Relaxed structures from a DFT study of these cases:
- the reaction Zn* + 2 F* → Zn vacancy + ZnF2(g) at a top Zn atom (originally bonded to 4 F and 1 O) on fluorinated wurtzite ZnO(10-10), with 11.9 F per nm²
- the reaction Zn* + 2 F* + 2 H(Me2amd)(g) → Zn vacancy + Zn(Me2amd)2(g) + 2 HF(g) (Me2amd = N,N'-dimethylacetamidinate) at a top Zn atom (originally bonded to 4 F and 1 O) on fluorinated wurtzite ZnO(10-10), with 11.9 F per nm²
- the reaction Zn(Me2amd)2* → Zn vacancy + Zn(Me2amd)2(g) (Me2amd = N,N'-dimethylacetamidinate) at a top Zn atom (originally bonded to 4 F and 1 O) on fluorinated wurtzite ZnO(10-10), with 11.9 F per nm²
- the reaction Zn(Me2amd)* + F* + H(Me2amd)(g) → Zn(Me2amd)2* + HF(g) (Me2amd = N,N'-dimethylacetamidinate) at a top Zn atom (originally bonded to 4 F and 1 O) on fluorinated wurtzite ZnO(10-10), with 11.9 F per nm²
- a top Zn atom (originally bonded to 4 F and 1 O) carrying 1 Me2amd (the surface has 1 F fewer; Me2amd = N,N'-dimethylacetamidinate) on fluorinated wurtzite ZnO(10-10), with 11.9 F per nm²
- a top Zn atom (originally bonded to 4 F and 1 O) carrying 2 Me2amd (the surface has 2 F fewer; Me2amd = N,N'-dimethylacetamidinate) on fluorinated wurtzite ZnO(10-10), with 11.9 F per nm²

They can include metastable forms and reference structures, such as a clean host or a free molecule. Learned potentials proposed many of the starting structures, and made any amorphous part.

A slab (C8F30H18N4O48Zn64), relaxed in r2SCAN+rVV10 with the first 72 atoms held:
172
Lattice="12.232 0 0 -5.4269 10.9622 0 0 0 32.5" pbc="T T F"
F 7.604 2.604 6
F 3.189 5.344 6
F -1.225 8.085 6
F 6.592 10.825 6
F 5.708 0.108 6.566
F 1.293 2.848 6.566
F 9.11 5.589 6.566
F 4.696 8.329 6.566
Zn 0.763 1.065 7.164
Zn 8.58 3.806 7.164
Zn 4.166 6.546 7.164
Zn -0.249 9.287 7.164
Zn 6.806 1.475 7.353
Zn 2.391 4.216 7.353
Zn -2.023 6.957 7.353
Zn 5.794 9.697 7.353
O 2.419 0.333 7.753
O 10.237 3.073 7.753
O 5.822 5.814 7.753
O 1.407 8.554 7.753
F 8.484 0.379 7.923
F 4.069 3.119 7.923
F -0.345 5.86 7.923
F 7.472 8.6 7.923
O 11.643 0.29 8.563
Zn 10.093 1.431 8.645
O 7.228 3.031 8.563
Zn 5.678 4.171 8.645
O 2.813 5.771 8.563
Zn 1.264 6.912 8.645
O -1.601 8.512 8.563
Zn -3.151 9.652 8.645
Zn 3.641 1.34 8.679
Zn -0.774 4.081 8.679
Zn 7.043 6.822 8.679
Zn 2.629 9.562 8.679
F 5.519 0.695 8.988
F 1.105 3.436 8.988
F 8.922 6.176 8.988
F 4.507 8.917 8.988
Zn 12.2 0.006 10.413
Zn 7.785 2.747 10.413
Zn 3.371 5.487 10.413
Zn -1.044 8.228 10.413
O 9.46 1.704 10.505
O 5.045 4.444 10.505
O 0.63 7.185 10.505
O -3.784 9.925 10.505
O 3.331 1.725 10.573
O -1.083 4.466 10.573
O 6.734 7.206 10.573
O 2.319 9.947 10.573
Zn 6.114 0.017 10.766
Zn 1.699 2.757 10.766
Zn -2.716 5.498 10.766
Zn 5.102 8.238 10.766
Zn 9.171 0.023 11.44
Zn 10.832 2.724 11.447
Zn 4.756 2.763 11.44
Zn 0.342 5.504 11.44
Zn 6.417 5.465 11.447
Zn -4.073 8.244 11.44
Zn 2.002 8.205 11.447
Zn -2.412 10.946 11.447
O 0.27 1.677 11.48
O 6.446 1.766 11.519
O 8.087 4.417 11.48
O 2.031 4.507 11.519
O -2.384 7.247 11.519
O 3.673 7.158 11.48
O -0.742 9.898 11.48
O 5.433 9.988 11.519
Zn 0.821 1.311 13.337
O 4.235 3.091 13.306
O 10.286 3.059 13.306
Zn 8.608 4.09 13.344
O -0.23 5.837 13.302
O 5.892 5.791 13.31
Zn 4.241 6.854 13.339
O 1.488 8.592 13.316
O 7.613 8.563 13.293
O 2.491 0.264 13.36
O 8.661 0.35 13.352
Zn 6.999 1.405 13.362
Zn 2.578 4.122 13.378
Zn -1.865 6.946 13.402
Zn -0.238 9.565 13.369
Zn 5.969 9.644 13.397
Zn 3.927 1.336 14.111
Zn -0.536 4.112 14.114
Zn 1.209 6.839 14.11
Zn 7.335 6.836 14.099
O 5.59 0.34 14.22
O 1.112 3.075 14.201
O 8.992 5.811 14.245
O 4.517 8.592 14.243
Zn 10.032 1.395 14.332
O 7.244 3.086 14.306
O 2.849 5.838 14.278
Zn 2.832 9.642 14.292
O 11.699 0.361 14.367
Zn 5.567 4.128 14.354
O -1.541 8.568 14.416
Zn -3.254 9.547 14.421
F 3.315 2.105 15.818
F 6.507 7.046 15.895
F 0.553 7.328 15.901
F -1.129 4.339 15.986
Zn 1.394 2.773 16.088
Zn 9.414 5.357 16.112
Zn 4.885 8.16 16.104
O -4.171 9.483 16.093
Zn 0.48 10.95 16.134
Zn 0.139 0.004 16.217
O 9.476 1.758 16.175
Zn 7.857 2.851 16.153
O 5.025 4.534 16.17
Zn 3.425 5.63 16.16
O 2.211 9.999 16.2
Zn -1.07 8.505 16.412
F 2.088 4.39 16.836
O -1.163 10.362 16.823
F 6.216 1.837 16.89
F -2.399 7.117 16.889
F 5.256 9.936 16.878
O 8.066 4.484 17.032
Zn 8.964 0.08 17.065
O 3.521 7.296 17.065
O 0.295 1.655 17.179
Zn 1.927 8.232 17.184
Zn 4.518 3.032 17.328
Zn 6.399 5.276 17.493
Zn 8.093 8.203 17.463
Zn 10.699 2.352 17.64
F 0.365 8.484 18.166
F 3.205 2.019 18.331
F 6.989 6.947 18.373
Zn -1.853 10.65 18.507
F 9.6 0.824 18.664
F 5.405 4.093 18.729
F -3.009 9.033 18.759
Zn 1.258 1.989 18.947
N -1.482 3.58 19.117
H 1.973 5.595 19.07
H 8.98 4.783 19.31
N 0.808 3.835 19.366
H 8.777 3.053 19.531
C -0.424 4.303 19.499
H -0.02 6.399 19.532
H 2.865 4.165 19.569
C 9.45 3.887 19.724
C 1.93 4.705 19.708
H 11.467 0.347 19.933
H -1.657 5.997 20.033
C -0.622 5.674 20.085
N 1.302 0.525 20.217
N 3.557 0.084 20.375
H 0.185 10.763 20.515
C -0.036 0.232 20.735
H 9.539 3.996 20.808
H 1.886 5.036 20.75
C 2.36 0.148 20.938
H -0.29 5.711 21.126
H 6.693 10.167 21.1
C -0.686 10.753 21.169
H -0.337 0.912 21.542
H -0.732 9.763 21.638
H 4.912 0.539 21.95
H -3.348 9.623 22.44
C -3.238 10.709 22.376
H 1.308 0.202 22.822
H 3.063 0.019 22.963

A molecule (C8H18N4Zn), relaxed in r2SCAN+rVV10:
31
C8H18N4Zn
Zn -0.003 0.008 0
N -1.738 -1.015 -0.168
C -2.674 -1.908 0.464
C -1.893 -0.563 -1.406
C -3.044 -0.903 -2.3
N -0.902 0.234 -1.791
C -0.875 0.838 -3.096
H -3.674 -1.469 0.58
H -2.789 -2.859 -0.072
H -2.311 -2.145 1.464
H -2.689 -1.46 -3.17
H -3.51 0.009 -2.679
H -3.798 -1.498 -1.791
H 0.05 1.404 -3.206
H -0.904 0.1 -3.909
H -1.706 1.539 -3.261
N 1.867 -0.468 0.591
C 2.992 -1.355 0.463
C 1.882 0.573 1.416
C 3.062 0.895 2.28
N 0.755 1.271 1.385
C 0.529 2.436 2.201
H 2.745 -2.142 -0.249
H 3.26 -1.844 1.41
H 3.894 -0.85 0.09
H 2.917 1.809 2.849
H 3.959 0.999 1.667
H 3.25 0.075 2.977
H 0.582 2.221 3.277
H 1.235 3.25 1.99
H -0.471 2.818 1.998
